Relaxed structures from a DFT study of the Σ5 (430)/(100)[001] asymmetric tilt grain boundary in fcc Rh

They can include metastable forms and reference structures, such as a clean host or a free molecule. Learned potentials proposed many of the starting structures, and made any amorphous part.

One form of the boundary (Rh132), relaxed in r2SCAN:
132
Lattice="7.6012 0 -0.0016 1.9003 9.5015 -0.0008 1.9109 3.6663 25.7206" pbc="T T T"
Rh 0 0 0
Rh 3.801 0 0
Rh 3.803 2.668 0.342
Rh 7.599 2.667 0.324
Rh 3.798 5.323 0.781
Rh 7.604 5.329 0.773
Rh 3.801 7.988 1.157
Rh 7.601 7.988 1.156
Rh 1.909 1.139 1.493
Rh 5.692 1.145 1.489
Rh 1.902 3.801 1.871
Rh 5.699 3.806 1.868
Rh 1.901 6.461 2.323
Rh 5.7 6.473 2.314
Rh 5.703 9.136 2.689
Rh 9.499 9.114 2.668
Rh 7.601 2.29 2.931
Rh 3.8 2.282 3.016
Rh 7.604 4.959 3.443
Rh 3.799 4.914 3.457
Rh 3.804 7.603 3.83
Rh 7.597 7.607 3.833
Rh 1.877 0.736 4.091
Rh 5.725 0.745 4.087
Rh 1.862 3.44 4.477
Rh 5.738 3.456 4.479
Rh 1.932 6.032 5.036
Rh 5.673 6.05 5.011
Rh 9.493 8.76 5.447
Rh 5.711 8.977 5.514
Rh 7.599 1.876 5.558
Rh 3.8 4.204 6.073
Rh 7.599 4.456 6.075
Rh 2.459 1.76 6.307
Rh 5.132 1.768 6.3
Rh 3.829 7.349 6.356
Rh 7.575 7.316 6.355
Rh 1.898 3.778 7.993
Rh 5.708 3.772 7.994
Rh 3.801 9.411 8.036
Rh 7.607 9.408 8.02
Rh 7.607 1.838 8.097
Rh 1.904 7.521 8.082
Rh 5.703 7.531 8.107
Rh 3.807 5.622 8.187
Rh 7.599 5.638 8.255
Rh 3.802 1.844 8.359
Rh 1.849 1.839 9.995
Rh 5.757 1.836 9.993
Rh 3.807 3.747 10.042
Rh 7.6 3.714 9.991
Rh 1.91 5.635 10.028
Rh 5.696 5.638 10.031
Rh 3.795 7.537 10.01
Rh 7.613 7.547 10.022
Rh 5.705 9.402 10.02
Rh 9.503 9.426 9.953
Rh 3.806 1.819 11.897
Rh 7.601 1.819 11.925
Rh 1.903 3.736 11.914
Rh 5.704 3.734 11.916
Rh 3.803 5.636 11.918
Rh 7.604 5.618 11.9
Rh 5.701 7.536 11.909
Rh 9.507 7.539 11.911
Rh 3.8 9.445 11.901
Rh 7.607 9.443 11.901
Rh 3.8 3.724 13.82
Rh 7.607 3.722 13.82
Rh 1.9 5.628 13.81
Rh 5.706 5.631 13.813
Rh 3.803 7.549 13.821
Rh 7.604 7.531 13.804
Rh 5.703 9.433 13.805
Rh 9.504 9.431 13.807
Rh 3.806 11.348 13.796
Rh 7.601 11.348 13.825
Rh 5.702 3.765 15.701
Rh 3.794 5.619 15.699
Rh 7.612 5.63 15.711
Rh 5.711 7.529 15.69
Rh 9.497 7.532 15.693
Rh 7.6 9.42 15.679
Rh 3.806 9.453 15.73
Rh 5.649 11.331 15.728
Rh 9.558 11.327 15.726
Rh 1.904 3.741 15.768
Rh 7.604 11.323 17.362
Rh 3.808 7.529 17.466
Rh 7.599 7.545 17.534
Rh 5.704 5.636 17.614
Rh 9.503 5.646 17.639
Rh 3.8 11.329 17.624
Rh 3.799 3.759 17.701
Rh 7.606 3.756 17.685
Rh 5.699 9.395 17.728
Rh 9.509 9.388 17.728
Rh 7.577 5.818 19.366
Rh 3.832 5.851 19.367
Rh 6.274 11.399 19.421
Rh 8.948 11.407 19.414
Rh 3.808 8.711 19.646
Rh 7.607 8.962 19.649
Rh 5.696 4.19 20.207
Rh 3.808 11.291 20.163
Rh 1.914 4.407 20.274
Rh 5.734 7.117 20.71
Rh 9.474 7.135 20.685
Rh 5.669 9.711 21.243
Rh 9.545 9.727 21.244
Rh 5.682 12.421 21.634
Rh 9.53 12.431 21.63
Rh 3.81 5.56 21.888
Rh 7.603 5.563 21.891
Rh 3.803 8.208 22.279
Rh 7.608 8.253 22.264
Rh 7.606 10.885 22.706
Rh 3.806 10.877 22.79
Rh 5.703 4.031 23.032
Rh 1.908 4.053 23.053
Rh 5.707 6.694 23.408
Rh 9.506 6.705 23.398
Rh 5.708 9.361 23.853
Rh 9.504 9.366 23.85
Rh 5.715 12.022 24.232
Rh 9.498 12.028 24.228
Rh 3.806 5.179 24.566
Rh 7.606 5.179 24.564
Rh 3.803 7.838 24.948
Rh 7.609 7.843 24.94
Rh 3.808 10.5 25.397
Rh 7.604 10.499 25.379

One form of the boundary (Rh72), relaxed in r2SCAN:
72
Lattice="3.8006 0 0 1.9003 9.5015 -0.0009 -1.9003 -0.0453 28.097" pbc="T T T"
Rh 4.751 6.077 0.203
Rh 4.751 8.744 0.549
Rh 2.85 1.902 0.955
Rh 2.85 4.562 1.322
Rh 2.85 7.227 1.698
Rh 0.95 0.399 2.105
Rh 0.95 3.056 2.452
Rh 0.95 5.696 2.858
Rh 4.751 8.359 3.175
Rh 2.85 1.527 3.631
Rh 2.85 4.172 4.02
Rh 2.85 6.806 4.37
Rh 0.95 0.026 4.774
Rh 0.95 2.636 5.076
Rh 0.95 5.244 5.479
Rh 4.751 8.115 5.702
Rh 2.85 1.149 6.473
Rh 2.85 4.737 7.357
Rh 2.85 8.684 7.38
Rh 0.95 2.792 7.507
Rh 0.95 6.601 7.596
Rh 0.95 0.931 9.298
Rh 2.85 2.815 9.277
Rh 0.95 4.683 9.322
Rh 2.85 6.626 9.339
Rh 4.751 8.589 9.277
Rh 2.85 0.936 11.186
Rh 0.95 2.812 11.213
Rh 2.85 4.715 11.212
Rh 0.95 6.636 11.191
Rh 2.85 8.522 11.193
Rh 0.95 0.919 13.088
Rh 2.85 2.826 13.102
Rh 0.95 4.74 13.092
Rh 2.85 6.617 13.11
Rh 0.95 8.527 13.095
Rh 2.85 0.926 15.002
Rh 0.95 2.837 14.987
Rh 2.85 4.714 15.005
Rh 0.95 6.627 14.996
Rh 2.85 8.535 15.009
Rh 0.95 0.931 16.904
Rh 2.85 2.818 16.906
Rh 0.95 4.739 16.885
Rh 2.85 6.642 16.884
Rh 0.95 8.517 16.911
Rh -0.95 0.865 18.82
Rh 0.95 2.828 18.758
Rh 2.85 4.771 18.775
Rh 0.95 6.638 18.82
Rh 2.85 8.523 18.799
Rh 2.85 2.852 20.501
Rh 2.85 6.662 20.59
Rh 0.95 0.77 20.717
Rh 0.95 4.717 20.74
Rh 0.95 8.304 21.624
Rh -0.95 1.339 22.395
Rh 2.85 4.21 22.618
Rh 2.85 6.818 23.021
Rh 2.85 9.428 23.323
Rh 0.95 2.648 23.727
Rh 0.95 5.281 24.077
Rh 0.95 7.927 24.466
Rh -0.95 1.094 24.922
Rh 2.85 3.757 25.239
Rh 2.85 6.397 25.645
Rh 2.85 9.055 25.992
Rh 0.95 2.227 26.399
Rh 0.95 4.891 26.775
Rh 0.95 7.552 27.142
Rh -0.95 0.71 27.548
Rh -0.95 3.376 27.894

One form of the boundary (Rh68), relaxed in r2SCAN:
68
Lattice="3.8006 0 0 1.9003 9.5015 -0.0122 -1.9003 4.2145 26.5157" pbc="T T T"
Rh 2.85 4.751 0
Rh 2.85 7.413 0.376
Rh 0.95 0.574 0.739
Rh 0.95 3.229 1.144
Rh 4.751 5.889 1.498
Rh 4.751 8.565 1.908
Rh 2.85 1.728 2.299
Rh 2.85 4.379 2.633
Rh 2.85 7.022 3.029
Rh 2.85 9.708 3.385
Rh 0.95 2.857 3.842
Rh 0.95 5.487 4.184
Rh 4.751 8.134 4.556
Rh 2.85 1.38 5.056
Rh 2.85 3.964 5.254
Rh 2.85 6.562 5.624
Rh 2.85 9.393 5.885
Rh 0.95 2.095 7.34
Rh 0.95 5.926 7.458
Rh 2.85 4.001 7.64
Rh 4.751 9.667 7.586
Rh 2.85 7.772 7.77
Rh 2.85 2.097 9.401
Rh 0.95 3.99 9.417
Rh 2.85 5.855 9.481
Rh 0.95 7.781 9.519
Rh 2.85 9.736 9.471
Rh 0.95 2.106 11.341
Rh 2.85 3.97 11.356
Rh 0.95 5.877 11.373
Rh 2.85 7.8 11.36
Rh 0.95 9.698 11.366
Rh 2.85 5.895 13.246
Rh 0.95 11.592 13.248
Rh 0.95 3.981 13.268
Rh 0.95 7.787 13.275
Rh 2.85 9.701 13.253
Rh 2.85 7.805 15.148
Rh 2.85 3.984 15.155
Rh 0.95 5.882 15.161
Rh 0.95 9.712 15.165
Rh 2.85 11.576 15.181
Rh 0.95 3.946 17.05
Rh 2.85 5.901 17.002
Rh 0.95 7.827 17.04
Rh 2.85 9.692 17.104
Rh 0.95 11.585 17.12
Rh 0.95 5.91 18.751
Rh -0.95 4.015 18.936
Rh 0.95 9.681 18.882
Rh 2.85 7.756 19.063
Rh 2.85 11.587 19.181
Rh 0.95 4.289 20.637
Rh 0.95 7.12 20.898
Rh 0.95 9.718 21.267
Rh 0.95 12.302 21.465
Rh -0.95 5.548 21.965
Rh 2.85 8.195 22.337
Rh 2.85 10.825 22.679
Rh 0.95 3.974 23.137
Rh 0.95 6.66 23.492
Rh 0.95 9.303 23.888
Rh 0.95 11.954 24.223
Rh -0.95 5.117 24.613
Rh -0.95 7.793 25.024
Rh 2.85 10.453 25.377
Rh 2.85 13.108 25.782
Rh 0.95 6.269 26.145
